Relaxed crystal structures

Sr2C2O (Pnma), relaxed in r2SCAN:
{"group": "Pnma", "cell": {"a": 7.065, "b": 6.565, "c": 15.673}, "sites": [["Sr", "4c", 0.9781, 0.25, 0.1973], ["Sr", "4c", 0.5914, 0.25, 0.0537], ["Sr", "4c", 0.0594, 0.25, 0.9636], ["Sr", "4c", 0.3616, 0.25, 0.7921], ["O", "8d", 0.7918, 0.0044, 0.1218], ["C", "8d", 0.3276, 0.0031, 0.1644], ["C", "8d", 0.2565, 0.9963, 0.0914]]}

Sr3SiC2O4 (Pnma), relaxed in r2SCAN:
{"group": "Pnma", "cell": {"a": 9.218, "b": 10.986, "c": 7.112}, "sites": [["Sr", "4c", 0.4767, 0.25, 0.0924], ["Sr", "8d", 0.3519, 0.0642, 0.6739], ["Si", "4c", 0.0806, 0.25, 0.9749], ["O", "4c", 0.9954, 0.25, 0.774], ["O", "4c", 0.2529, 0.25, 0.9403], ["O", "8d", 0.0238, 0.1299, 0.0927], ["C", "8d", 0.0637, 0.0167, 0.5172]]}

Sr3SiO4S (Pnma), relaxed in r2SCAN:
{"group": "Pnma", "cell": {"a": 7.939, "b": 10.375, "c": 8.145}, "sites": [["Sr", "4c", 0.4674, 0.25, 0.1078], ["Sr", "8d", 0.3277, 0.0167, 0.6752], ["Si", "4c", -0.0274, 0.25, 1.0312], ["O", "4c", 0.9283, 0.25, 0.8373], ["O", "4c", 0.1708, 0.25, 1.0883], ["O", "8d", -0.1035, 0.1169, 0.1169], ["S", "4b", 0, 0, 0.5]]}

Sr2Ca3C3P2 (Pnma), relaxed in r2SCAN:
{"group": "Pnma", "cell": {"a": 7.538, "b": 14.357, "c": 7.538}, "sites": [["Ca", "4c", 0.2677, 0.25, -0.0135], ["Sr", "8d", 0.9726, 0.1012, 0.188], ["Ca", "8d", 0.1241, 0.1186, 0.6466], ["P", "8d", 0.2806, 0.0512, 0.956], ["C", "4c", 0.1791, 0.25, 0.3702], ["C", "4c", 0.3061, 0.25, 0.4971], ["C", "4c", 0.4245, 0.25, 0.6281]]}

Ba2Ca3C3P2 (Pnma), relaxed in r2SCAN:
{"group": "Pnma", "cell": {"a": 7.783, "b": 14.632, "c": 7.931}, "sites": [["Ca", "4c", 0.2905, 0.25, 0.913], ["Ba", "8d", 0.9752, 0.1135, 0.1816], ["Ca", "8d", 0.1205, 0.1053, 0.6384], ["P", "8d", 0.2787, 0.0526, 0.9448], ["C", "4c", 0.1583, 0.25, 0.4355], ["C", "4c", 0.2992, 0.25, 0.5341], ["C", "4c", 0.4431, 0.25, 0.6251]]}

Ca3Eu2C3P2 (Pnma), relaxed in r2SCAN:
{"group": "Pnma", "cell": {"a": 7.418, "b": 14.24, "c": 7.459}, "sites": [["Ca", "4c", 0.2649, 0.25, 0.9993], ["Eu", "8d", 0.9645, 0.1031, 0.1851], ["Ca", "8d", 0.118, 0.1193, 0.6525], ["P", "8d", 0.2751, 0.0493, 0.964], ["C", "4c", 0.1711, 0.25, 0.3647], ["C", "4c", 0.3003, 0.25, 0.4926], ["C", "4c", 0.4223, 0.25, 0.6237]]}

Sr2Ca2YbC3P2 (Pnma), relaxed in r2SCAN:
{"group": "Pnma", "cell": {"a": 7.554, "b": 14.282, "c": 7.529}, "sites": [["Yb", "4c", 0.2507, 0.25, 1.0025], ["Sr", "8d", 0.9756, 0.096, 0.1929], ["Ca", "8d", 0.1285, 0.1227, 0.6435], ["P", "8d", 0.2838, 0.0527, 0.9521], ["C", "4c", 0.1964, 0.25, 0.3545], ["C", "4c", 0.3186, 0.25, 0.486], ["C", "4c", 0.4326, 0.25, 0.621]]}

Eu4MgC3P2 (Pnma), relaxed in r2SCAN:
{"group": "Pnma", "cell": {"a": 7.619, "b": 13.609, "c": 7.575}, "sites": [["Mg", "4c", 0.2371, 0.25, 0.0247], ["Eu", "8d", 0.9773, 0.1, 0.1972], ["Eu", "8d", 0.1215, 0.1296, 0.6499], ["P", "8d", 0.2782, 0.0541, 0.9642], ["C", "4c", 0.2001, 0.25, 0.3296], ["C", "4c", 0.3238, 0.25, 0.4559], ["C", "4c", 0.4459, 0.25, 0.5811]]}

CaEu4C3P2 (Pnma), relaxed in r2SCAN:
{"group": "Pnma", "cell": {"a": 7.554, "b": 14.345, "c": 7.579}, "sites": [["Ca", "4c", 0.2557, 0.25, 0.01], ["Eu", "8d", 0.9615, 0.103, 0.1838], ["Eu", "8d", 0.114, 0.1212, 0.6529], ["P", "8d", 0.2714, 0.05, 0.9712], ["C", "4c", 0.1723, 0.25, 0.3557], ["C", "4c", 0.3004, 0.25, 0.4798], ["C", "4c", 0.421, 0.25, 0.6089]]}

Eu4MgC3P2 (I-4m2), relaxed in r2SCAN:
{"group": "I-4m2", "cell": {"a": 4.002, "c": 25.574}, "sites": [["Mg", "2c", 0, 0.5, 0.25], ["Eu", "4e", 0, 0, 0.1515], ["Eu", "4e", 0, 0, 0.437], ["P", "4e", 0, 0, 0.3176], ["C", "2a", 0, 0, 0], ["C", "4e", 0, 0, 0.0526]]}

Eu4MgC3P2 (C2), relaxed in r2SCAN:
{"group": "C2", "cell": {"a": 5.763, "b": 5.711, "c": 12.448, "beta": 95.83}, "sites": [["Mg", "2b", 0, 0.75, 0.5], ["Eu", "4c", 0.2038, 0.0008, 0.3001], ["Eu", "4c", 0.6487, -0.0003, 0.1144], ["P", "4c", 0.7197, 0.0007, 0.3617], ["C", "2a", 0, -0.0008, 0], ["C", "4c", 0.1491, -0.0007, 0.0897]]}
